Crystal record: CaNi2Si2N (I4/mmm)

This crystal was modelled from CaCo2Si2N (I4/mmm; itself a constructed crystal) by replacing Co by Ni.

We optimised the atoms and lattice with plane-wave r2SCAN in our DFT code, keeping the symmetry. For comparison we relaxed it with the hybrid HSE06 (our DFT code) and PBEsol (our DFT code).

Computing times, on virtual CPUs of a shared AMD EPYC server
Method | k-points | One run
r2SCAN (our DFT code) | 10×10×10 | 45 s on 1 CPU
PBEsol (our DFT code) | 10×10×10 | 33 s on 1 CPU
MS-PBEl (VASP) | 10×10×10 | not given
MS2 (VASP) | 10×10×10 | not given
HSE06 (our DFT code) | 8×8×8 | 34 s on 4 CPUs
PBEsol+DMFT (w2dynamics) | 12×12×12 | not given
One run is the wall time to compute the 6-atom cell from scratch, at fixed geometry with those k-points, plus any analysis of its bands, orbitals and charges, which differs between methods. DMFT's k-points and times are for primitive cells, which can have fewer atoms, and one run covers its bands and all the iterations of its loop.

The properties listed below are for a state with no moment on Ni. HSE06 tends to make a metal's bands too wide and its moments too large, so a GGA is often nearer to measurement. The density of states is a broadened average over interpolated bands, and can be 20% or more from the value at the Fermi level itself.

Formation energy (eV/atom): r2SCAN gives −0.840, HSE06 gives −0.771, PBEsol gives −0.846
Volume per atom (Å³): r2SCAN gives 13.62, HSE06 gives 13.52, PBEsol gives 13.48
Bulk modulus (GPa): HSE06 gives 141, PBEsol gives 143
Density of states at E_F (states/eV per atom): r2SCAN gives 0.30, HSE06 gives 0.23, PBEsol gives 0.31
Shear modulus (GPa): HSE06 gives 52, PBEsol gives 57
Debye temperature from elasticity (K): HSE06 gives 467, PBEsol gives 490

It has no band gap in r2SCAN, and the states at the Fermi level are mainly Ni d and Si p. It has none in HSE06 either. The machine-learned potential MACE-MPA-0 disagrees on the bulk modulus, giving 85 GPa. Dynamical mean-field theory (PBEsol+DMFT in w2dynamics; U = 8.9 eV and J = 0.93 eV on Ni d; a static U of 6 eV on N p) describes the paramagnet at 600 K. Such results depend on U and J, and some true Mott insulators stay metals. The paramagnet is a Fermi liquid. It has a mass enhancement of 1.1 and no large unscreened d moment.

At 0 K, r2SCAN finds no imaginary vibration at the zone centre.

data_CaNi2Si2N
_symmetry_space_group_name_H-M 'I4/mmm'
_symmetry_Int_Tables_number 139
_cell_length_a 3.681
_cell_length_b 3.681
_cell_length_c 12.061
_cell_angle_alpha 90
_cell_angle_beta 90
_cell_angle_gamma 90
loop_
_atom_site_label
_atom_site_fract_x
_atom_site_fract_y
_atom_site_fract_z
N1 0 0 0.5
Si1 0 0 0.3573
Ca1 0 0 0
Ni1 0 0.5 0.25